Relaxed structures: amorphous Fe82B13Co5

A learned potential made each cell by melting and quenching, and DFT then relaxed it at 0 K.

A cell of the glass, with its volume free (13 B, 5 Co and 82 Fe atoms), relaxed in r2SCAN:
100
Lattice="10.3451 0 0 0 10.3451 0 0 0 10.3451" pbc="T T T"
Fe 5.597 3.831 -0.001
Fe 0.631 8.562 0.108
Fe 4.421 6.078 0.309
Fe 8.249 4.125 0.493
Fe 2.391 2.437 0.717
Co 2.554 10.278 0.697
Fe 3.26 8.08 0.88
Fe 8.533 8.266 0.917
Fe 0.242 0.433 1.042
Fe 4.521 1.357 1.083
Fe 8.411 1.747 1.058
B 1.888 4.443 1.078
Fe 6.624 10.222 1.131
Fe 5.947 7.752 1.226
Fe 0.163 2.825 1.608
Fe 4.005 4.045 1.848
Fe 6.396 5.22 1.784
B 0.154 7.236 1.769
B 8.646 10.176 1.756
Fe 6.325 2.643 1.91
Fe 0.012 5.126 1.892
Fe 2.227 6.244 2.101
Co 8.414 6.397 2.312
Fe 1.543 9.108 2.634
Fe 4.18 9.684 2.605
B 5.628 0.836 2.839
Fe 4.533 6.46 2.803
Fe 1.894 1.236 2.917
Fe 8.371 3.476 3.008
Fe 9.562 8.762 2.984
Fe 1.97 3.858 3.126
B 6.535 6.903 3.137
Fe 7.549 0.94 3.177
Fe 9.839 0.971 3.219
Fe 4.036 2.042 3.45
Fe 6.495 8.938 3.358
Fe 0.711 6.964 3.919
B 2.637 5.891 4.028
Fe 6.794 5.122 4.146
Fe 3.081 7.961 4.052
Fe 9.475 5.205 4.298
Fe 6.225 2.774 4.407
Fe 0.017 2.962 4.392
Fe 4.063 4.375 4.436
Fe 8.073 7.246 4.593
B 4.771 8.926 4.646
Fe 8.345 9.808 4.755
Fe 3.103 10.331 4.828
Fe 5.7 0.393 4.943
Co 5.298 6.867 4.996
B 9.901 8.371 5.008
Fe 8.398 1.769 5.327
Fe 2.145 2.312 5.251
Fe 1.505 4.655 5.353
Fe 0.326 0.309 5.453
Fe 8.101 4.114 5.919
Fe 4.317 2.188 6.026
Fe 2.663 6.558 5.998
Fe 1.415 8.577 6.018
Fe 6.366 8.596 6.142
Fe 5.742 4.445 6.289
B 10.088 4.517 6.275
Fe 9.874 6.554 6.289
B 7.257 0.102 6.364
Fe 3.904 8.554 6.557
Fe 8.819 8.759 6.734
Fe 6.615 2.025 6.91
Fe 3.502 4.532 6.943
B 4.732 6.507 6.877
Fe 2.28 0.523 7.039
Fe 0.148 2.616 6.962
Fe 7.208 6.336 7.054
B 8.483 2.804 7.393
Co 4.83 0.181 7.478
Fe 8.848 0.758 7.552
Fe 1.252 5.086 7.761
Fe 2.273 2.792 7.966
Fe 0.297 9.609 8.093
Fe 9.196 4.943 8.22
Co 0.712 7.341 8.169
Fe 4.821 2.919 8.279
Fe 6.907 9.852 8.325
Fe 7.098 3.945 8.434
Fe 3.193 6.71 8.373
Fe 5.219 5.372 8.496
Fe 5.583 7.802 8.512
Fe 8.662 7.739 8.753
Fe 2.689 9.082 8.775
Fe 3.54 1.094 9.179
Fe 0.975 1.252 9.275
Fe 9.176 2.435 9.272
Fe 6.518 1.572 9.588
Fe 3.129 4.347 9.581
Fe 0.561 3.948 9.805
Fe 8.754 10.165 9.816
Fe 7.099 6.163 9.887
B 6.977 8.565 9.933
Fe 4.883 9.545 10.021
Fe 1.637 6.302 10.217
Fe 9.611 6.25 10.291

A cell of the glass, with its volume free (13 B, 5 Co and 82 Fe atoms), relaxed in r2SCAN:
100
Lattice="10.3571 0 0 0 10.3571 0 0 0 10.3571" pbc="T T T"
B 9.207 1.634 0.056
Fe 3.203 2.332 0.291
Fe 5.893 6.494 0.295
Fe 0.308 0.059 0.396
Fe 6.416 0.439 0.577
Fe 9.593 7.982 0.6
Fe 2.904 9.4 0.607
Fe 8.191 5.929 0.665
Fe 5.537 2.684 0.805
Fe 10.241 4.725 1.129
Fe 7.316 8.478 1.073
Fe 7.993 3.031 1.259
B 6.573 4.733 1.315
Fe 1.66 6.428 1.274
Co 4.219 4.759 1.416
Fe 5.066 8.689 1.726
Fe 4.261 0.63 1.841
Fe 1.889 3.528 1.784
Fe 8.475 0.364 1.94
Fe 1.13 8.687 1.938
Fe 10.262 2.059 1.982
Fe 1.975 0.784 2.538
Fe 3.788 6.854 2.546
B 8.171 7.242 2.479
B 0.066 10.298 2.557
Fe 6.211 6.362 2.69
Fe 10.163 6.677 2.808
Fe 6.266 1.274 2.923
Fe 4.015 2.778 2.897
Co 6.131 3.773 2.92
Fe 8.29 5.062 2.876
B 1.857 7.32 3.259
Fe 3.281 9.117 3.347
Fe 2 5.208 3.387
Fe 6.777 8.896 3.423
Fe 9.174 8.875 3.506
Fe 0.007 3.935 3.58
Fe 8.261 2.707 3.803
Fe 4.284 4.894 4.122
Fe 1.941 2.614 4.164
Fe 10.322 1.033 4.307
Fe 7.975 0.454 4.45
Fe 1.077 8.903 4.43
Fe 3.861 1.005 4.467
Fe 8.13 6.855 4.604
B 1.982 0.371 4.812
B 8.785 4.638 4.838
Fe 5.25 7.431 4.84
Fe 6.632 4.942 4.895
Fe 6.105 2.539 4.996
Fe 0.093 5.978 5.095
Fe 2.776 6.781 5.054
B 9.739 8.045 5.322
Fe 5.77 0.052 5.439
Fe 3.429 9.1 5.736
Co 9.938 2.929 5.833
B 7.893 3.449 5.772
Fe 1.989 4.441 5.875
Fe 4.004 2.868 6.006
Fe 7.57 8.894 6.08
Fe 9.728 9.924 6.166
Fe 1.626 1.917 6.43
Fe 4.471 5.232 6.498
Fe 7.916 1.555 6.602
Fe 6.73 6.576 6.65
B 3.842 7.28 6.774
Fe 1.219 7.72 6.779
Fe 1.556 10.035 6.825
B 5.781 1.719 6.865
Co 8.872 4.917 6.861
B 0.495 5.804 7.131
Fe 9.172 7.264 7.117
Fe 3.885 0.664 7.226
Fe 5.378 8.656 7.169
Fe 6.445 3.815 7.291
B 8.397 10.17 7.762
Fe 0.531 3.898 7.862
Fe 2.505 5.954 7.935
Fe 6.373 0.129 8.126
Fe 10.029 1.325 8.197
Fe 2.705 2.999 8.248
Fe 5.139 6.579 8.364
Fe 3.246 8.609 8.352
Fe 10.095 9.094 8.51
Fe 5.067 2.371 8.653
Fe 7.733 5.78 8.661
Fe 7.548 8.159 8.735
Fe 1.974 0.516 9.03
Fe 7.519 1.996 9.025
Fe 10.184 6.162 9.127
Fe 4.268 4.571 9.348
Fe 9.118 3.717 9.551
Fe 4.304 0.439 9.683
Co 6.554 4.218 9.743
Fe 1.398 7.955 9.71
Fe 5.379 8.703 9.709
Fe 8.395 10.138 9.836
Fe 1.929 4.734 9.958
Fe 0.84 2.475 10.116
Fe 3.567 6.89 10.245

A cell of the glass, with its volume free (13 B, 5 Co and 82 Fe atoms), relaxed in r2SCAN:
100
Lattice="10.3364 0 0 0 10.3364 0 0 0 10.3364" pbc="T T T"
Co 2.294 6.654 0.017
Fe 9.983 9.967 0.041
B 4.527 6.956 0.199
Fe 8.177 1.506 0.649
Fe 4.861 3.079 0.648
Fe 5.917 5.329 0.635
Fe 3.864 0.576 0.672
Fe 7.175 9.871 0.656
Fe 9.192 3.841 0.796
Fe 6.431 7.641 1.019
Fe 2.516 2.591 1.161
B 6.098 1.295 1.313
Fe 3.585 5.143 1.261
Fe 0.271 1.959 1.416
Fe 0.761 7.807 1.385
B 9.725 5.854 1.46
Fe 8.78 7.811 1.516
Fe 3.396 8.358 1.497
Fe 1.158 4.742 1.593
Fe 1.631 10.282 1.681
Fe 7.752 5.477 2.146
Fe 7.043 3.122 2.289
Fe 9.448 10.078 2.252
Fe 5.474 9.567 2.4
B 8.862 2.127 2.465
Fe 4.826 6.69 2.58
B 7.57 9.109 2.611
Fe 4.677 1.745 2.722
B 3.473 10.05 2.936
B 1.148 3.045 3
Fe 7.293 0.745 3.139
Fe 9.65 4.101 3.123
Fe 2.232 6.616 3.051
Fe 3.077 3.689 3.161
Fe 5.284 4.465 3.261
Fe 7.083 7.311 3.413
Fe 2.319 1.286 3.564
Fe 10.023 6.504 3.616
Fe 10.297 1.309 3.792
B 1.307 4.734 3.756
Fe 1.424 8.916 3.78
Fe 4.075 8.36 4.087
Fe 9.071 8.976 4.311
Fe 6.093 2.459 4.531
Fe 8.509 2.639 4.464
Fe 7.339 4.872 4.454
Fe 5.045 0.288 4.564
Fe 3.382 5.377 4.745
Co 3.688 2.479 5.112
Fe 1.176 3.065 5.176
Fe 5.579 6.724 5.16
Fe 6.662 8.98 5.156
Fe 8.19 6.996 5.494
Fe 2.97 10.156 5.547
Fe 0.463 0.009 5.679
Fe 7.696 0.738 5.695
Co 1.226 5.481 5.671
Fe 5.211 4.195 5.823
Fe 2.758 7.464 5.81
Fe 9.344 4.693 5.886
Fe 0.172 7.545 6.128
Fe 7.357 3.221 6.412
Fe 9.669 2.108 6.63
Fe 4.769 8.706 6.718
Fe 5.218 1.454 6.817
Fe 6.846 5.544 6.93
B 6.827 7.756 6.947
Fe 8.693 9.096 6.925
Fe 2.098 1.54 7.029
Fe 3.131 3.92 7.014
Co 4.391 6.11 7.049
Co 1.863 8.979 7.297
B 0.014 5.685 7.529
Fe 0.831 3.692 7.802
Fe 2.023 6.061 7.848
Fe 8.62 6.663 7.895
Fe 6.58 9.729 7.969
Fe 0.082 0.032 8.123
Fe 7.637 1.671 8.074
Fe 5.727 3.591 8.178
Fe 3.699 0.02 8.299
Fe 8.673 4.196 8.274
Fe 3.516 7.725 8.648
Fe 0.32 7.731 8.811
Fe 3.704 2.394 8.898
Fe 6.076 7.114 8.867
B 6.843 5.193 8.987
B 8.296 0.155 9.189
Fe 9.674 2.098 9.244
Fe 4.325 5.314 9.171
Fe 8.133 8.414 9.447
Fe 5.793 1.177 9.53
Fe 1.642 1.323 9.644
Fe 2.384 4.219 9.624
Fe 0.191 5.408 9.702
Fe 5.025 9.059 9.925
Fe 2.026 9.247 9.875
Fe 7.178 3.417 10.071
B 0.725 3.321 10.244
Fe 8.244 6.057 10.222

A cell of the glass, with its volume free (13 B, 5 Co and 82 Fe atoms), relaxed in r2SCAN:
100
Lattice="10.3602 0 0 0 10.3602 0 0 0 10.3602" pbc="T T T"
B 1.276 1.452 0.1
Fe 3.489 7.042 0.099
Fe 9.75 0.599 0.159
Fe 7.387 0.067 0.495
Fe 3.337 0.767 0.528
Fe 1.238 4.898 0.515
Fe 7.608 6.241 0.458
Fe 3.796 4.702 0.679
Co 8.146 2.262 1.112
Fe 6.385 4.125 1.085
Fe 5.201 9.206 1.294
Fe 9.001 4.379 1.429
B 1.636 6.76 1.435
Fe 5.511 1.661 1.465
Fe 0.364 2.645 1.54
Fe 10.238 8.902 1.485
Fe 2.669 8.672 1.6
Fe 5.434 6.628 1.728
Fe 9.798 6.589 1.686
Fe 7.706 8.37 1.684
Fe 1.443 0.52 2.147
Fe 3.005 2.728 2.075
Fe 9.209 0.559 2.525
Fe 3.073 5.867 2.646
Fe 3.952 0.109 2.767
Fe 4.823 4.152 2.882
Co 7.692 6.251 2.98
Fe 6.702 0.177 3.112
Fe 1.013 4.684 3.065
B 1.229 2.371 3.246
Fe 7.078 2.817 3.224
Fe 1.083 7.646 3.193
B 9.358 5.057 3.402
B 0.35 9.556 3.421
Fe 6.326 8.235 3.637
Fe 9.552 2.995 3.732
Fe 3.952 7.821 3.696
Fe 4.906 1.964 3.868
Fe 8.87 8.748 3.944
Fe 2.31 9.456 4.217
Fe 5.691 5.868 4.29
Fe 2.681 1.484 4.374
Fe 0.421 0.796 4.663
Co 8.459 0.921 4.66
Fe 3.084 3.887 4.746
Fe 9.824 6.605 4.683
B 0.995 2.822 4.836
Fe 7.949 4.744 4.913
Fe 2.065 6.402 4.898
Co 4.668 10.012 4.984
B 7.908 2.755 5.131
Fe 5.653 3.622 5.428
Fe 0.476 4.641 5.51
Fe 0.55 8.656 5.532
Fe 7.573 7.032 5.584
Fe 6.489 1.283 5.749
Fe 7.193 9.409 5.744
Fe 5.304 7.781 5.812
Fe 3.999 5.79 6.076
Fe 4.183 1.715 6.24
Fe 9.725 2.619 6.314
Fe 2.278 0.129 6.518
Fe 3.018 8.231 6.454
Fe 1.902 2.597 6.638
B 2.253 4.799 6.627
Fe 9.433 0.132 6.656
Fe 7.547 3.388 6.997
Fe 6.191 5.379 7.039
Fe 8.993 5.429 7.009
Fe 1.029 6.617 7.147
Fe 9.191 8.036 7.139
B 6.522 8.193 7.406
Fe 5.106 9.845 7.364
Fe 3.958 3.729 7.579
Fe 1.011 9.015 7.902
Fe 5.888 2.047 7.977
Fe 0.832 4.207 8.04
B 9.205 3.671 8.127
Fe 4.679 7.214 8.117
Fe 7.501 9.823 8.242
Fe 0.615 1.323 8.317
Fe 7.547 6.749 8.45
B 2.505 7.558 8.42
Fe 3.298 1.213 8.485
Fe 8.312 1.657 8.696
Fe 2.816 5.493 8.673
B 9.613 9.967 8.677
Fe 7.525 4.082 9.343
Fe 3.561 9.155 9.265
Fe 9.621 5.619 9.428
Fe 5.41 0.413 9.628
Co 5.535 5.593 9.637
Fe 2.253 3.052 9.684
Fe 9.994 3.052 9.849
Fe 6.192 8.243 9.754
Fe 9.044 8.247 9.845
Fe 4.713 2.924 9.851
Fe 1.035 7.305 9.91
B 6.669 2.157 10.057
Fe 1.374 9.783 10.068
